Relaxed structures from a DFT study of Mo on Al's site in InAl7N8 (Cm)

They can include metastable forms and reference structures, such as a clean host or a free molecule. Learned potentials proposed many of the starting structures, and made any amorphous part.

A periodic cell (Al27In4MoN32, charge +1, net moment 2 μB), relaxed in HSE06:
64
Lattice="-5.0701 6.3149 5.4776 5.0701 6.3149 -5.4776 -5.1002 6.3149 -5.4806" pbc="T T T"
Al -0.034 11.035 -8.198
Al -2.613 9.495 -7.359
N -0.729 9.471 -7.43
Al -2.524 12.631 -7.301
N -0.605 12.621 -7.285
Al -2.633 15.789 -7.301
Al -0.023 6.29 -5.458
N 1.929 6.318 -5.452
In 0.015 9.473 -5.49
N 2.122 9.465 -5.469
N -3.209 9.571 -5.504
In -5.089 12.637 -5.479
N -2.987 12.649 -5.474
Al -0.038 12.63 -5.434
Al -5.12 15.779 -5.431
N -3.172 15.779 -5.45
N -0.674 7.767 -4.474
Mo -2.688 7.934 -4.515
Al 2.56 7.891 -4.523
N -5.683 7.997 -4.472
N -5.764 10.955 -4.466
Al -2.534 11.111 -4.513
N -0.663 11.147 -4.472
Al -2.547 14.212 -4.522
N -5.759 14.313 -4.465
N -5.755 17.252 -4.461
N -3.187 4.722 -2.71
Al -0.021 4.759 -2.727
N 1.893 4.769 -2.72
Al -5.152 7.906 -2.682
Al -0.013 7.874 -2.708
N 1.904 7.877 -2.721
Al -5.104 11.026 -2.727
N -3.184 11.029 -2.714
Al -0.019 11.066 -2.727
Al -5.103 14.225 -2.727
N -3.191 14.228 -2.716
N -3.215 7.916 -2.601
N -0.719 6.316 -1.951
N -0.723 12.629 -1.97
N -5.815 9.478 -1.95
Al -7.571 12.613 -1.873
Al -2.507 3.151 -1.833
N -0.591 3.161 -1.829
Al -2.597 6.28 -1.775
Al -2.482 9.51 -1.775
N -0.575 9.473 -1.81
N -5.659 12.625 -1.823
Al -2.614 12.638 -1.832
Al -0.085 3.192 0.011
N -3.159 6.309 0.049
In -5.072 9.467 -0.005
N -2.97 9.48 0.03
N -8.052 12.561 -0.033
In -0.019 12.593 -0.029
Al -2.539 4.733 0.963
N -5.738 7.786 1.009
Al -2.534 7.895 0.96
Al -7.604 11.004 0.966
Al -2.535 11.057 0.961
N -5.734 11.154 1.007
N -3.178 4.746 2.761
Al -5.092 7.877 2.751
N -3.171 7.877 2.774

A periodic cell (Al27In4MoN32, net moment 3 μB), relaxed in HSE06:
64
Lattice="-5.0701 6.3149 5.4776 5.0701 6.3149 -5.4776 -5.1002 6.3149 -5.4806" pbc="T T T"
Al -0.032 11.038 -8.199
N -0.733 9.473 -7.432
Al -2.63 9.491 -7.336
Al -2.522 12.626 -7.291
N -0.609 12.619 -7.281
Al -2.636 15.794 -7.297
N 1.942 6.313 -5.456
In 0.001 9.469 -5.485
N 2.114 9.463 -5.477
N -3.249 9.617 -5.531
In -5.082 12.631 -5.478
N -2.981 12.645 -5.463
Al -0.04 12.626 -5.432
Al -5.117 15.785 -5.43
N -3.171 15.764 -5.445
N -0.585 7.735 -4.477
Al 2.557 7.888 -4.524
N -5.698 8 -4.467
Mo -2.598 7.961 -4.471
N -5.774 10.957 -4.467
Al -2.549 11.064 -4.51
N -0.667 11.15 -4.47
Al -2.543 14.207 -4.522
N -5.753 14.313 -4.467
N -5.739 17.267 -4.464
N -3.184 4.728 -2.715
Al -0.019 4.759 -2.731
N 1.896 4.774 -2.725
Al -5.146 7.913 -2.676
Al 0.003 7.875 -2.705
N 1.916 7.874 -2.711
Al -5.105 11.029 -2.731
N -3.193 11.048 -2.703
Al -0.019 11.066 -2.727
Al -5.101 14.227 -2.727
N -3.186 14.232 -2.715
N -3.255 7.935 -2.512
N -0.723 6.318 -1.951
N -0.714 12.632 -1.961
N -5.825 9.487 -1.947
Al -7.57 12.607 -1.875
Al -2.507 3.158 -1.836
N -0.596 3.162 -1.833
Al -2.614 6.3 -1.775
Al -2.486 9.502 -1.802
N -0.563 9.473 -1.805
N -5.651 12.626 -1.836
Al -2.603 12.639 -1.829
N -8.022 12.504 -0.088
Al -0.067 3.193 0.014
In -5.047 9.46 -0.015
N -2.948 9.494 0.035
In -10.129 12.615 -0.025
Al -5.078 12.586 0.006
N -3.16 6.307 0.056
Al -7.599 11.01 0.944
Al -2.544 4.728 0.956
N -5.732 7.788 1.008
Al -2.53 7.901 0.957
N -5.723 11.139 1.003
Al -2.518 11.064 0.962
N -3.182 4.736 2.741
Al -5.087 7.878 2.751
N -3.171 7.876 2.764

A periodic cell (Al27In4MoN32, charge -1, net moment 4 μB), relaxed in HSE06:
64
Lattice="-5.0701 6.3149 5.4776 5.0701 6.3149 -5.4776 -5.1002 6.3149 -5.4806" pbc="T T T"
Al -0.032 11.039 -8.21
Al -2.632 9.492 -7.371
N -0.732 9.472 -7.442
Al -2.532 12.615 -7.293
N -0.623 12.608 -7.286
Al -2.641 15.793 -7.302
N -3.292 9.636 -5.609
In -4.968 6.343 -5.484
N 1.925 6.318 -5.47
In -0.048 9.443 -5.46
N 2.088 9.466 -5.497
In -5.066 12.626 -5.486
N -2.969 12.621 -5.458
Al -0.032 12.626 -5.445
Al -5.104 15.8 -5.437
N -3.161 15.752 -5.447
N -0.602 7.709 -4.481
Al 2.526 7.889 -4.535
N -5.742 8.017 -4.472
N -5.783 10.955 -4.483
Al -2.53 10.997 -4.505
N -0.647 11.168 -4.473
Al -2.533 14.194 -4.533
N -5.743 14.318 -4.482
N -5.726 17.292 -4.481
Mo -2.685 8.081 -4.393
N 1.899 4.775 -2.758
N -3.185 4.722 -2.732
Al -0.016 4.757 -2.746
Al -5.169 7.901 -2.689
Al -0.015 7.882 -2.734
N 1.91 7.867 -2.708
Al -5.104 11.029 -2.747
N -3.202 11.072 -2.703
Al -0.009 11.076 -2.726
Al -5.095 14.228 -2.739
N -3.181 14.23 -2.73
N -3.291 7.904 -2.47
N -0.72 6.314 -1.955
N -5.828 9.488 -1.956
Al -2.522 3.157 -1.85
N -0.614 3.161 -1.858
Al -2.459 9.495 -1.874
Al -7.559 12.603 -1.892
N -5.643 12.629 -1.869
N -0.7 12.64 -1.943
Al -2.612 6.286 -1.786
N -0.533 9.483 -1.8
Al -2.596 12.644 -1.826
N -7.959 12.479 -0.126
Al -0.086 3.19 -0.012
N -3.153 6.301 0.044
In -5.018 9.452 -0.038
N -2.92 9.499 -0.003
Al -5.122 12.585 -0.003
Al -2.554 4.718 0.941
Al -2.519 7.905 0.927
Al -7.584 11.017 0.919
Al -2.507 11.078 0.926
N -5.722 7.788 0.993
N -5.708 11.111 0.992
N -3.177 4.732 2.723
Al -5.086 7.875 2.741
N -3.167 7.876 2.731

A periodic cell (Al27In4MoN32, charge -2, net moment 5 μB), relaxed in HSE06:
64
Lattice="-5.0701 6.3149 5.4776 5.0701 6.3149 -5.4776 -5.1002 6.3149 -5.4806" pbc="T T T"
Al -0.058 11.067 -8.195
N -0.756 9.508 -7.452
Al -2.665 9.504 -7.297
Al 2.506 9.49 -7.289
Al -2.551 12.631 -7.263
N -0.649 12.628 -7.268
Al -2.659 15.816 -7.261
N -3.413 9.814 -5.621
In -5.08 6.39 -5.451
In -0.104 9.471 -5.461
N 2.038 9.495 -5.469
Al -0.017 6.277 -5.444
In -5.095 12.615 -5.443
N -3 12.676 -5.428
Al -0.055 12.653 -5.431
Al -5.14 15.812 -5.412
N -3.198 15.772 -5.41
Mo -2.519 8.11 -4.605
Al 2.413 7.903 -4.494
Al -2.578 11.053 -4.504
Al -2.567 14.228 -4.501
N -5.777 14.325 -4.457
N -5.757 17.3 -4.461
N -0.367 7.709 -4.414
N -5.866 8.034 -4.436
N -5.845 10.974 -4.429
N -0.683 11.204 -4.448
N -3.218 4.738 -2.694
Al -0.044 4.769 -2.71
N 1.872 4.795 -2.745
Al -5.162 7.935 -2.693
Al -0.007 7.875 -2.659
Al -5.145 11.05 -2.712
N -3.235 11.07 -2.688
Al -0.046 11.086 -2.7
Al -5.14 14.244 -2.707
N -3.224 14.239 -2.698
N 1.903 7.89 -2.631
N -3.325 7.916 -2.449
N -0.745 6.316 -1.905
N -5.852 9.512 -1.923
N -0.739 12.654 -1.936
N -0.666 3.168 -1.833
Al -2.646 6.338 -1.79
Al -2.525 9.474 -1.842
N -0.589 9.49 -1.778
Al -7.614 12.647 -1.819
N -5.685 12.645 -1.815
Al -2.623 12.644 -1.816
N -8.099 12.445 -0.079
Al -0.133 3.2 0.04
In -5.055 9.474 -0.007
N -2.959 9.504 0.032
N -3.139 12.61 0.011
N -3.185 6.314 0.071
Al -2.605 4.739 0.978
N -5.756 7.81 1.018
Al -2.557 7.91 0.957
Al -7.635 11.042 0.97
N -5.752 11.138 1.02
Al -2.528 11.076 0.958
N -3.215 4.752 2.768
Al -5.124 7.897 2.766
N -3.212 7.899 2.754

A periodic cell (Al27In4MoN32, charge -3, net moment 4 μB), relaxed in HSE06:
64
Lattice="-5.0701 6.3149 5.4776 5.0701 6.3149 -5.4776 -5.1002 6.3149 -5.4806" pbc="T T T"
Al -0.023 11.073 -8.242
N -0.719 9.499 -7.488
Al -2.616 9.467 -7.3
Al -2.512 12.635 -7.271
N -0.605 12.624 -7.267
Al -2.623 15.816 -7.275
N -3.273 9.771 -5.564
In -0.095 9.446 -5.5
N 2.019 9.486 -5.491
In -5.071 12.615 -5.457
In -4.971 6.508 -5.442
Al -5.142 9.417 -5.407
Al -0.01 12.62 -5.434
N -2.972 12.677 -5.44
Al -5.108 15.844 -5.449
N -3.165 15.752 -5.42
Mo -2.701 7.803 -4.753
Al 2.36 7.883 -4.497
N -5.786 10.942 -4.477
Al -2.543 11.092 -4.515
N -0.664 11.162 -4.465
Al -2.518 14.214 -4.509
N -5.728 14.349 -4.51
N -5.717 17.345 -4.516
N -0.46 7.745 -4.434
N -5.998 8.093 -4.351
Al -5.088 11.028 -2.757
Al -5.066 14.259 -2.77
N -3.179 4.706 -2.7
N 1.949 4.777 -2.712
Al -5.143 7.932 -2.715
Al -0.017 7.86 -2.685
N -3.18 11.034 -2.716
Al -0.032 11.082 -2.707
N -3.159 14.247 -2.716
Al 0.044 4.717 -2.644
N 1.877 7.879 -2.616
N -3.281 7.938 -2.48
N -5.577 12.657 -1.989
N -0.713 6.29 -1.92
N -5.811 9.52 -1.908
Al -7.512 12.634 -1.921
N -0.753 12.613 -1.93
N -0.601 3.125 -1.782
Al -2.507 3.158 -1.797
Al -2.615 6.33 -1.838
Al -2.494 9.475 -1.83
N -0.573 9.48 -1.812
Al -2.64 12.629 -1.787
N -7.388 12.27 -0.176
N -3.135 6.3 0.042
In -4.987 9.424 -0.007
N -2.899 9.51 0.022
Al -5.401 12.527 0.01
N -3.211 12.606 0.012
Al -2.555 4.701 0.943
Al -2.502 7.911 0.921
Al -2.517 11.114 0.94
N -5.71 7.766 1.025
Al -7.509 10.948 1.004
N -5.622 10.994 1.135
N -3.194 4.742 2.73
N -3.165 7.888 2.693
Al -5.08 7.848 2.799

A periodic cell (Al27In4MoN32, charge -1), relaxed in HSE06:
64
Lattice="-5.0701 6.3149 5.4776 5.0701 6.3149 -5.4776 -5.1002 6.3149 -5.4806" pbc="T T T"
Al -0.014 11.048 -8.202
N -0.708 9.476 -7.442
Al -2.598 9.513 -7.337
Al -2.519 12.634 -7.297
N -0.609 12.614 -7.278
Al -2.628 15.782 -7.303
N -3.237 9.697 -5.562
In -4.989 6.323 -5.483
N 1.924 6.32 -5.457
In -0.055 9.413 -5.455
N 2.086 9.468 -5.481
In -5.066 12.628 -5.474
N -2.965 12.666 -5.463
Al -0.086 6.298 -5.447
Al -0.013 12.621 -5.437
Al -5.097 15.795 -5.433
N -3.153 15.754 -5.443
N -0.721 7.728 -4.471
Mo -2.959 7.94 -4.503
Al 2.555 7.896 -4.53
N -5.716 8.031 -4.458
N -5.768 10.952 -4.471
Al -2.51 11.093 -4.526
N -0.639 11.154 -4.466
Al -2.517 14.212 -4.517
N -5.734 14.319 -4.471
N -5.728 17.278 -4.47
Al -0.044 7.863 -2.755
N -3.167 4.729 -2.713
Al 0 4.747 -2.724
N 1.913 4.78 -2.734
Al -5.104 7.898 -2.685
N 1.897 7.872 -2.718
Al -5.085 11.014 -2.74
N -3.163 11.03 -2.713
Al -0.003 11.07 -2.718
Al -5.082 14.227 -2.728
N -3.168 14.227 -2.717
N -3.236 7.934 -2.451
N -0.7 6.301 -1.941
N -5.814 9.479 -1.949
Al -7.539 12.595 -1.881
N -5.624 12.62 -1.86
N -0.7 12.63 -1.942
Al -2.508 3.158 -1.825
N -0.598 3.154 -1.834
Al -2.585 6.308 -1.777
Al -2.45 9.491 -1.784
N -0.542 9.474 -1.805
Al -2.594 12.633 -1.816
N -7.954 12.445 -0.107
Al -0.029 3.191 0.001
In -5.026 9.451 -0.024
N -2.928 9.497 0.045
N -3.139 6.304 0.062
Al -2.54 4.715 0.952
N -5.705 7.78 1.015
Al -2.51 7.901 0.961
Al -7.568 10.999 0.95
N -5.695 11.109 1.017
Al -2.509 11.084 0.953
N -3.167 4.732 2.74
Al -5.07 7.874 2.769
N -3.148 7.882 2.772

A periodic cell (Al27In4MoN32, charge -2, net moment 3 μB), relaxed in HSE06:
64
Lattice="-5.0701 6.3149 5.4776 5.0701 6.3149 -5.4776 -5.1002 6.3149 -5.4806" pbc="T T T"
Al -0.03 11.065 -8.227
N -0.732 9.486 -7.463
Al -2.625 9.493 -7.309
Al -2.512 12.641 -7.279
N -0.6 12.631 -7.269
Al -2.62 15.805 -7.291
In -0.073 9.454 -5.486
N 2.03 9.496 -5.498
N -3.239 9.637 -5.504
In -5.08 12.628 -5.462
In -5.019 6.461 -5.415
Al -0.023 12.62 -5.429
N -2.978 12.659 -5.449
Al -5.12 15.84 -5.445
N -3.167 15.774 -5.436
Mo -2.72 7.706 -4.67
Al 2.373 7.891 -4.511
N -5.778 10.946 -4.483
Al -2.546 11.073 -4.516
N -0.67 11.161 -4.46
Al -2.524 14.214 -4.515
N -5.731 14.35 -4.498
N -5.753 17.315 -4.489
N -0.509 7.762 -4.427
N -5.98 8.092 -4.382
Al -5.073 11.023 -2.763
Al -5.059 14.258 -2.765
N -3.176 4.725 -2.714
Al 0.023 4.731 -2.661
N 1.929 4.78 -2.701
Al -5.155 7.929 -2.729
Al -0.015 7.87 -2.688
N -3.168 11.032 -2.717
Al -0.031 11.083 -2.704
N -3.155 14.25 -2.72
N 1.879 7.878 -2.635
N -3.258 7.954 -2.564
Al -7.486 12.604 -1.952
N -5.56 12.647 -1.995
N -0.725 6.302 -1.928
N -5.807 9.515 -1.924
N -0.735 12.621 -1.915
N -0.59 3.138 -1.785
Al -2.503 3.163 -1.811
Al -2.62 6.334 -1.818
Al -2.489 9.485 -1.819
N -0.573 9.482 -1.808
Al -2.63 12.633 -1.792
N -7.326 12.38 -0.164
N -3.145 6.32 0.044
In -5.008 9.42 -0.012
N -2.921 9.494 0.024
Al -5.323 12.555 0.008
N -3.223 12.609 0.011
Al -0.06 3.118 0.066
Al -2.551 4.712 0.936
Al -2.505 7.915 0.944
Al -2.541 11.101 0.943
N -5.717 7.765 1.029
Al -7.51 10.962 0.98
N -5.631 11.013 1.109
N -3.187 4.743 2.733
N -3.155 7.881 2.744
Al -5.085 7.856 2.797

A periodic cell (Al27In4MoN32, net moment 1 μB), relaxed in HSE06:
64
Lattice="-5.0701 6.3149 5.4776 5.0701 6.3149 -5.4776 -5.1002 6.3149 -5.4806" pbc="T T T"
Al -0.028 11.036 -8.197
Al -2.614 9.5 -7.354
N -0.724 9.472 -7.429
Al -2.525 12.629 -7.295
N -0.612 12.615 -7.279
Al -2.634 15.79 -7.298
Al -0.043 6.287 -5.456
N 1.93 6.316 -5.458
In -0.018 9.439 -5.462
N 2.11 9.465 -5.477
N -3.251 9.626 -5.547
In -5.078 12.635 -5.478
N -2.978 12.65 -5.465
Al -0.029 12.623 -5.434
Al -5.107 15.789 -5.428
N -3.162 15.772 -5.444
N -0.66 7.733 -4.475
Al 2.553 7.888 -4.527
N -5.691 8.005 -4.47
Mo -2.77 8.003 -4.46
N -5.771 10.957 -4.469
Al -2.525 11.084 -4.521
N -0.653 11.151 -4.471
Al -2.534 14.212 -4.522
N -5.748 14.317 -4.466
N -5.741 17.269 -4.464
N -3.181 4.726 -2.715
Al -0.015 4.757 -2.731
N 1.899 4.775 -2.73
Al -5.154 7.902 -2.677
Al -0.019 7.874 -2.734
N 1.91 7.873 -2.715
Al -5.097 11.022 -2.734
N -3.179 11.028 -2.715
Al -0.012 11.067 -2.723
Al -5.094 14.226 -2.726
N -3.181 14.227 -2.718
N -3.247 7.916 -2.521
N -0.712 12.63 -1.955
N -0.713 6.313 -1.946
N -5.818 9.48 -1.948
Al -7.553 12.608 -1.865
Al -2.513 3.155 -1.835
N -0.601 3.159 -1.841
Al -2.597 6.287 -1.774
Al -2.464 9.499 -1.789
N -0.555 9.473 -1.802
N -5.638 12.622 -1.843
Al -2.602 12.634 -1.826
N -7.993 12.529 -0.066
Al -0.084 3.197 0
In -5.047 9.458 -0.013
N -2.946 9.488 0.032
In -10.104 12.61 -0.023
N -3.151 6.306 0.055
Al -7.587 11.021 0.949
Al -2.545 4.725 0.961
N -5.724 7.782 1.008
Al -2.524 7.898 0.959
N -5.714 11.129 1.007
Al -2.52 11.07 0.954
N -3.175 4.742 2.754
Al -5.084 7.874 2.754
N -3.163 7.878 2.769

A periodic cell (Al27In4MoN32, charge +3), relaxed in DD-RSH-CAM:
64
Lattice="-5.0701 6.3149 5.4776 5.0701 6.3149 -5.4776 -5.1002 6.3149 -5.4806" pbc="T T T"
Al -0.038 11.037 -8.203
Al -2.601 9.473 -7.398
N -0.732 9.467 -7.434
Al -2.522 12.621 -7.298
N -0.593 12.629 -7.292
Al -2.62 15.795 -7.299
In 0.045 9.543 -5.529
N 2.122 9.462 -5.461
In -5.089 12.633 -5.475
N -2.985 12.627 -5.476
N -3.168 15.793 -5.453
N 1.916 6.319 -5.447
N -2.991 6.355 -5.443
N -3.143 9.437 -5.436
Al -0.038 12.646 -5.433
Al -5.118 15.779 -5.423
N -0.758 7.807 -4.469
Mo -2.585 7.897 -4.523
Al 2.533 7.892 -4.511
N -5.734 7.992 -4.469
N -5.752 10.946 -4.468
Al -2.515 11.136 -4.477
N -0.658 11.154 -4.463
Al -2.547 14.205 -4.525
N -5.756 14.313 -4.467
N -5.755 17.247 -4.46
N -3.19 4.708 -2.705
Al -0.019 4.761 -2.723
N 1.893 4.754 -2.71
Al -5.204 7.904 -2.705
N -3.172 7.903 -2.75
N 1.89 7.879 -2.714
Al -5.107 11.023 -2.728
N -3.189 11.038 -2.711
Al -0.005 11.074 -2.723
Al -5.098 14.227 -2.736
N -3.19 14.225 -2.718
Al 0.005 7.888 -2.634
N -0.722 6.324 -1.96
N -5.8 9.472 -1.954
N -0.716 12.63 -1.973
Al -7.57 12.633 -1.915
Al -2.502 3.134 -1.832
N -0.58 3.162 -1.817
Al -2.584 6.231 -1.77
N -0.58 9.482 -1.81
Al -2.47 9.561 -1.769
N -5.675 12.63 -1.811
Al -2.613 12.649 -1.837
Al -0.147 3.166 0.025
N -3.155 6.312 0.031
In -5.085 9.468 0.002
N -2.977 9.473 0.011
Al -5.066 12.566 -0.013
In -0.103 12.602 -0.021
Al -2.527 7.895 0.941
Al -2.529 4.739 0.967
N -5.744 7.789 1.013
Al -7.606 10.973 1
Al -2.542 11.041 0.965
N -5.75 11.181 1.008
Al -5.093 7.879 2.745
N -3.167 4.757 2.774
N -3.174 7.875 2.76

A periodic cell (Al27In4MoN32, charge +2, net moment 1 μB), relaxed in DD-RSH-CAM:
64
Lattice="-5.0701 6.3149 5.4776 5.0701 6.3149 -5.4776 -5.1002 6.3149 -5.4806" pbc="T T T"
Al -0.034 11.036 -8.198
Al -2.609 9.484 -7.365
N -0.732 9.471 -7.432
Al -2.518 12.627 -7.298
N -0.595 12.628 -7.29
Al -2.621 15.791 -7.302
In 0.031 9.503 -5.51
N 2.124 9.466 -5.464
In -5.087 12.635 -5.477
N -2.982 12.637 -5.474
N -3.164 15.785 -5.451
N 1.93 6.319 -5.447
N -3.183 9.501 -5.444
Al -0.035 12.637 -5.432
Al -5.114 15.778 -5.429
N -0.703 7.782 -4.473
Mo -2.614 7.881 -4.536
Al 2.551 7.895 -4.515
N -5.709 7.997 -4.469
N -5.753 10.95 -4.466
Al -2.52 11.118 -4.496
N -0.655 11.151 -4.467
Al -2.542 14.206 -4.522
N -5.752 14.316 -4.465
N -5.746 17.25 -4.461
N -3.186 4.718 -2.706
Al -0.019 4.76 -2.723
N 1.896 4.761 -2.711
Al -5.167 7.908 -2.696
N -3.192 7.936 -2.69
Al -0.003 7.874 -2.674
N 1.899 7.877 -2.718
Al -5.099 11.025 -2.727
N -3.18 11.04 -2.71
Al -0.006 11.069 -2.726
Al -5.097 14.229 -2.731
N -3.185 14.228 -2.715
N -0.721 6.319 -1.954
N -5.802 9.475 -1.953
N -0.708 12.63 -1.968
Al -7.564 12.624 -1.903
Al -2.499 3.145 -1.828
N -0.582 3.161 -1.822
Al -2.592 6.267 -1.779
Al -2.472 9.534 -1.776
N -0.571 9.476 -1.812
N -5.662 12.629 -1.816
Al -2.606 12.644 -1.834
Al -0.101 3.179 0.022
N -3.153 6.316 0.036
In -5.074 9.467 -0.001
N -2.967 9.479 0.02
N -8.031 12.608 -0.003
Al -5.069 12.588 0.005
In -0.061 12.603 -0.019
Al -2.528 4.737 0.961
N -5.737 7.787 1.013
Al -2.525 7.899 0.951
Al -7.6 10.981 0.989
Al -2.532 11.047 0.966
N -5.738 11.168 1.007
Al -5.088 7.879 2.748
N -3.167 4.752 2.766
N -3.168 7.879 2.769

A periodic cell (Al27In4MoN32, charge +1, net moment 2 μB), relaxed in DD-RSH-CAM:
64
Lattice="-5.0701 6.3149 5.4776 5.0701 6.3149 -5.4776 -5.1002 6.3149 -5.4806" pbc="T T T"
Al -0.035 11.035 -8.2
Al -2.613 9.494 -7.359
N -0.73 9.472 -7.433
Al -2.523 12.631 -7.3
N -0.606 12.622 -7.286
Al -2.63 15.789 -7.301
Al -0.021 6.291 -5.456
N 1.932 6.317 -5.452
In 0.017 9.479 -5.493
N 2.124 9.466 -5.47
N -3.205 9.564 -5.501
In -5.092 12.636 -5.478
N -2.987 12.648 -5.474
Al -0.039 12.631 -5.432
Al -5.121 15.779 -5.429
N -3.171 15.778 -5.45
N -0.661 7.77 -4.473
Mo -2.668 7.928 -4.516
Al 2.559 7.893 -4.522
N -5.686 7.998 -4.47
N -5.763 10.952 -4.465
Al -2.534 11.111 -4.513
N -0.665 11.15 -4.471
Al -2.546 14.209 -4.522
N -5.76 14.315 -4.464
N -5.757 17.249 -4.46
N -3.187 4.722 -2.711
Al -0.022 4.76 -2.728
N 1.892 4.769 -2.72
Al -5.152 7.907 -2.684
Al -0.01 7.874 -2.706
N 1.905 7.877 -2.719
Al -5.105 11.025 -2.728
N -3.185 11.03 -2.714
Al -0.021 11.068 -2.729
Al -5.105 14.226 -2.728
N -3.192 14.228 -2.716
N -3.215 7.914 -2.608
N -0.719 6.317 -1.954
N -5.814 9.477 -1.951
N -0.724 12.629 -1.973
Al -7.575 12.612 -1.871
Al -2.506 3.151 -1.832
N -0.591 3.161 -1.828
Al -2.597 6.281 -1.776
Al -2.485 9.509 -1.774
N -0.578 9.473 -1.811
N -5.662 12.625 -1.822
Al -2.613 12.638 -1.833
Al -0.083 3.19 0.014
N -3.157 6.309 0.048
In -5.076 9.468 -0.004
N -2.971 9.479 0.03
N -8.059 12.563 -0.031
In -0.028 12.593 -0.028
Al -2.536 4.732 0.963
N -5.739 7.785 1.011
Al -2.533 7.897 0.96
Al -7.606 11.007 0.965
Al -2.535 11.053 0.962
N -5.737 11.158 1.008
N -3.179 4.745 2.76
Al -5.093 7.877 2.75
N -3.172 7.877 2.773

A periodic cell (Al27In4MoN32, net moment 3 μB), relaxed in DD-RSH-CAM:
64
Lattice="-5.0701 6.3149 5.4776 5.0701 6.3149 -5.4776 -5.1002 6.3149 -5.4806" pbc="T T T"
Al -0.032 11.038 -8.199
N -0.733 9.475 -7.434
Al -2.629 9.492 -7.332
Al -2.521 12.628 -7.29
N -0.609 12.621 -7.281
Al -2.634 15.793 -7.299
N 1.946 6.312 -5.456
In 0.003 9.47 -5.486
N 2.117 9.464 -5.478
N -3.244 9.618 -5.524
In -5.085 12.632 -5.478
N -2.982 12.647 -5.465
Al -0.04 12.627 -5.43
Al -5.118 15.784 -5.428
N -3.17 15.761 -5.446
N -0.58 7.737 -4.475
Mo -2.6 7.941 -4.483
Al 2.559 7.89 -4.525
N -5.695 8 -4.466
N -5.773 10.955 -4.465
Al -2.549 11.072 -4.514
N -0.669 11.151 -4.471
Al -2.542 14.205 -4.522
N -5.754 14.315 -4.465
N -5.741 17.263 -4.462
N -3.183 4.73 -2.715
Al -0.02 4.761 -2.731
N 1.895 4.774 -2.722
Al -5.143 7.917 -2.676
Al 0.004 7.875 -2.707
N 1.917 7.874 -2.711
Al -5.104 11.027 -2.731
N -3.191 11.046 -2.705
Al -0.02 11.066 -2.73
Al -5.103 14.229 -2.727
N -3.186 14.233 -2.715
N -3.253 7.942 -2.512
N -0.723 6.32 -1.953
N -0.715 12.631 -1.966
N -5.824 9.488 -1.948
Al -7.571 12.603 -1.876
Al -2.505 3.159 -1.835
N -0.595 3.162 -1.832
Al -2.614 6.306 -1.775
Al -2.489 9.502 -1.793
N -0.566 9.473 -1.805
N -5.651 12.626 -1.836
Al -2.602 12.639 -1.831
N -8.029 12.492 -0.097
Al -0.064 3.193 0.017
In -5.051 9.461 -0.013
N -2.95 9.495 0.04
In -10.137 12.611 -0.027
Al -5.078 12.59 0.01
N -3.158 6.307 0.057
Al -7.6 11.009 0.941
Al -2.54 4.726 0.955
N -5.733 7.786 1.009
Al -2.529 7.904 0.96
N -5.724 11.143 1.004
Al -2.517 11.062 0.965
N -3.183 4.734 2.737
Al -5.088 7.877 2.75
N -3.171 7.877 2.766

A periodic cell (Al27In4MoN32, charge -2, net moment 5 μB), relaxed in DD-RSH-CAM:
64
Lattice="-5.0701 6.3149 5.4776 5.0701 6.3149 -5.4776 -5.1002 6.3149 -5.4806" pbc="T T T"
Al -0.062 11.062 -8.193
N -0.763 9.505 -7.448
Al -2.673 9.51 -7.296
Al 2.505 9.493 -7.29
Al -2.548 12.632 -7.262
N -0.649 12.626 -7.269
Al -2.657 15.817 -7.262
N -3.421 9.807 -5.626
In -5.099 6.378 -5.456
In -0.095 9.473 -5.462
N 2.049 9.494 -5.468
Al -0.004 6.276 -5.444
In -5.1 12.618 -5.442
Al -0.057 12.649 -5.429
N -3.001 12.671 -5.428
Al -5.14 15.811 -5.409
N -3.195 15.771 -5.408
Mo -2.482 8.115 -4.568
Al 2.427 7.902 -4.495
Al -2.584 11.045 -4.511
N -0.69 11.201 -4.452
Al -2.569 14.223 -4.503
N -5.781 14.327 -4.457
N -5.761 17.291 -4.456
N -0.325 7.706 -4.416
N -5.847 8.034 -4.442
N -5.845 10.975 -4.428
N -3.222 4.741 -2.696
Al -0.049 4.771 -2.715
N 1.867 4.798 -2.745
Al -5.16 7.937 -2.69
Al 0.002 7.873 -2.661
Al -5.146 11.053 -2.714
N -3.237 11.067 -2.69
Al -0.051 11.087 -2.706
Al -5.145 14.246 -2.709
N -3.226 14.241 -2.699
N 1.913 7.892 -2.63
N -3.335 7.918 -2.419
N -0.744 6.317 -1.909
N -5.854 9.516 -1.929
N -0.742 12.657 -1.946
N -0.67 3.168 -1.84
Al -2.647 6.34 -1.785
Al -2.526 9.472 -1.834
N -0.587 9.49 -1.776
Al -7.621 12.642 -1.814
N -5.689 12.647 -1.814
Al -2.623 12.642 -1.824
N -8.123 12.448 -0.087
Al -0.135 3.208 0.036
In -5.063 9.475 -0.009
N -2.964 9.508 0.035
N -3.125 12.605 0.006
N -3.184 6.314 0.077
Al -2.601 4.738 0.977
N -5.758 7.808 1.015
Al -2.559 7.916 0.961
Al -7.639 11.055 0.963
N -5.755 11.146 1.017
Al -2.528 11.071 0.962
N -3.219 4.749 2.762
Al -5.125 7.898 2.76
N -3.214 7.9 2.759
